Relaxed point defects in SnGe3Se8O24 (R-3)

Each is one defect in a periodic cell, named by the atoms that it adds and removes. Nearby atoms may have rearranged, and its site needn't be the most stable one. Unless it was free, the lattice is the bulk crystal's, which may come from another functional.

As in place of one Se atom (AsGe6O48Se15Sn2, charge +1), loosely relaxed in r2SCAN+rVV10:
72
Lattice="0 6.4101 9.0525 5.5513 -3.2051 9.0525 5.5513 3.2051 -9.0525" pbc="T T T"
Se 5.591 3.066 -4.59
O 5.803 4.626 -3.912
O 4.236 2.517 -3.683
O 6.792 2.259 -3.629
Se 3.027 0.585 -1.586
Se 9.237 2.187 -1.35
O 4.318 4.092 -0.856
O 6.885 3.898 -0.816
O 5.357 1.767 -0.587
Se 5.548 3.325 0.105
O 2.594 3.234 0.933
O 5.913 7.89 1.02
O 9.572 0.387 1.156
O 6.964 0.524 1.159
O 7.214 5.701 1.229
O 4.205 0.05 1.282
O 8.484 3.389 1.26
O 3.932 5.521 1.324
Se 1.141 2.73 1.66
O 1.815 1.069 1.803
As 3.517 0.904 2.529
O 4.313 2.329 2.922
Se 8.475 3.734 2.949
Se 3.677 5.439 3.016
O 7.242 7.512 3.122
O 8.202 -0.207 3.275
O 9.811 2.668 3.296
O 1.419 3.119 3.283
O 7.192 2.7 3.389
O 3.951 7.111 3.362
O 5.246 4.906 3.468
O 3.112 0.124 3.946
Sn 5.499 3.147 4.468
Ge 2.773 8.002 4.533
Ge 11.061 3.226 4.561
Ge 8.352 7.978 4.593
O 8.044 6.293 5.362
O 5.806 1.448 5.523
O 3.812 3.6 5.545
O 7.176 -0.715 5.718
O 9.677 3.406 5.818
O 1.249 3.716 5.826
O 2.896 6.596 5.804
O 6.594 4.209 5.872
O 3.931 -1.112 6.029
Se 7.404 0.981 5.96
Se 6.49 5.915 6.02
Se 2.562 2.612 6.14
Se 10.109 3.578 7.464
O 10.006 5.304 7.529
O 7.189 0.958 7.661
O 6.946 6.088 7.685
O 2.684 3.001 7.818
O 4.313 5.885 7.789
O 3.955 0.67 7.897
O 8.545 3.261 8.103
O 1.772 5.997 8.087
O 5.312 -1.504 8.154
Sn 11.061 6.267 8.921
Ge 8.337 1.644 9.013
Se 5.588 3.097 8.955
Ge 5.646 6.378 9.023
Ge 2.804 1.594 9.074
O 5.825 4.615 9.7
O 6.785 2.25 9.887
O 4.256 2.524 9.884
Se 1.962 4.179 10.498
Se 8.208 5.822 10.658
O 6.887 3.854 12.766
O 4.326 4.142 12.773
O 5.291 1.788 12.972
Se 5.534 3.323 13.693

As in place of one Se atom (AsGe6O48Se15Sn2, charge -1), loosely relaxed in r2SCAN+rVV10:
72
Lattice="0 6.4101 9.0525 5.5513 -3.2051 9.0525 5.5513 3.2051 -9.0525" pbc="T T T"
Se 5.515 3.226 -4.569
O 6.757 2.421 -3.723
O 4.193 2.525 -3.708
O 5.561 4.705 -3.679
O 5.581 1.71 -0.898
O 6.887 3.911 -0.83
O 4.309 3.956 -0.784
Ge 5.518 0.015 0.005
Se 5.596 3.156 0.029
Ge 2.793 4.804 0.006
O 7.012 0.555 1.047
O 1.279 1.192 1.07
O 7.157 5.72 1.14
O 9.559 0.499 1.205
O 4.33 0.671 1.217
O 2.562 3.41 1.242
O 3.912 5.68 1.243
O 5.967 8.013 1.222
O 8.481 3.411 1.282
Se 8.23 -0.529 1.554
Se 0.988 2.79 1.577
Se 7.492 7.351 1.621
Se 3.639 5.473 2.938
As 4.606 0.402 2.972
Se 8.429 3.74 2.97
O 8.169 -0.186 3.238
O 2.954 -0.235 3.295
O 1.239 2.548 3.259
O 7.139 2.691 3.343
O 5.172 4.861 3.334
O 7.19 7.086 3.294
O 9.705 2.667 3.407
O 3.931 7.119 3.374
O 4.241 2.068 3.466
Ge 2.755 -1.578 4.507
Ge 8.287 -1.571 4.51
Ge 0.013 3.202 4.535
Sn 5.514 3.186 4.492
O 6.812 4.383 5.566
O 7.108 -0.641 5.651
O 1.406 3.732 5.686
O 3.976 3.756 5.734
O 3.863 -0.729 5.789
O 5.954 1.68 5.832
O 9.87 3.856 5.8
O 2.863 6.649 5.776
O 8.075 6.622 5.762
Se 7.466 0.976 6.126
Se 2.707 2.676 6.099
Se 6.507 5.981 6.082
Se 3.624 -0.975 7.471
Se 10.131 3.622 7.483
Se 2.871 6.949 7.472
O 5.158 -1.648 7.808
O 7.24 0.71 7.822
O 2.67 2.986 7.795
O 8.557 3.008 7.826
O 6.746 5.724 7.765
O 4.155 5.881 7.849
O 3.983 0.649 7.938
O 1.587 5.889 7.871
O 9.841 5.228 7.973
Se 5.538 3.226 8.998
Ge 2.794 1.593 9.06
Sn 0.019 6.401 9.06
O 6.84 2.478 9.836
O 4.268 2.47 9.885
O 5.545 4.698 9.88
O 5.584 1.695 12.75
O 6.837 3.932 12.739
O 4.252 3.879 12.814
Se 5.569 3.183 13.632

As in place of one Se atom (AsGe6O48Se15Sn2, atomic moments summing to 0.8 μB), loosely relaxed in r2SCAN+rVV10:
72
Lattice="0 6.4101 9.0525 5.5513 -3.2051 9.0525 5.5513 3.2051 -9.0525" pbc="T T T"
Se 5.495 3.225 -4.567
Ge 8.301 1.6 -4.52
O 6.742 2.385 -3.747
O 4.187 2.533 -3.683
O 5.579 4.703 -3.685
Se 4.586 6.798 -1.557
O 5.589 1.703 -0.868
O 6.896 3.902 -0.84
O 4.32 3.951 -0.758
Sn 0.005 -0.004 0.011
Se 5.613 3.164 0.041
Ge 2.789 4.798 0.006
O 9.498 0.539 1.141
O 1.252 1.209 1.087
O 7.112 5.75 1.076
O 6.923 0.527 1.154
O 4.276 0.636 1.166
O 2.567 3.404 1.247
O 8.45 3.424 1.292
O 3.864 5.724 1.252
O 5.955 8.071 1.309
Se 8.224 -0.532 1.547
Se 7.477 7.353 1.604
As 4.398 0.461 2.872
Se 3.647 5.462 2.946
Se 8.423 3.739 2.978
O 8.213 -0.214 3.234
O 2.871 -0.222 3.289
O 1.246 2.589 3.263
O 5.179 4.781 3.266
O 7.27 7.03 3.288
O 7.143 2.671 3.367
O 9.707 2.668 3.4
O 3.993 7.081 3.437
O 4.294 2.045 3.489
Ge 8.313 -1.593 4.521
Sn 5.574 3.222 4.541
O 7.088 -0.644 5.604
O 6.86 4.389 5.607
O 1.406 3.755 5.67
O 3.974 3.757 5.686
O 3.814 -0.656 5.774
O 5.944 1.674 5.835
O 9.874 3.852 5.816
O 2.843 6.636 5.802
O 8.153 6.601 5.763
Se 7.468 0.961 6.12
Se 2.696 2.685 6.072
Se 6.57 5.991 6.1
Se 3.627 -0.967 7.463
Se 2.883 6.935 7.49
O 5.156 -1.684 7.742
O 7.259 0.67 7.812
O 2.685 2.977 7.762
O 8.555 2.981 7.816
O 6.836 5.757 7.784
O 4.195 5.873 7.829
O 1.619 5.867 7.936
O 4.008 0.635 7.977
O 9.848 5.188 8.015
Se 5.518 3.216 8.988
Ge 5.562 6.401 9.016
Ge 2.785 1.597 9.051
O 6.802 2.44 9.816
O 4.23 2.5 9.88
O 5.548 4.699 9.863
Se 6.529 -0.388 10.632
O 6.893 3.888 12.731
O 5.499 1.728 12.755
O 4.344 4.064 12.806
Ge 5.551 0.012 13.591
Se 5.587 3.213 13.627
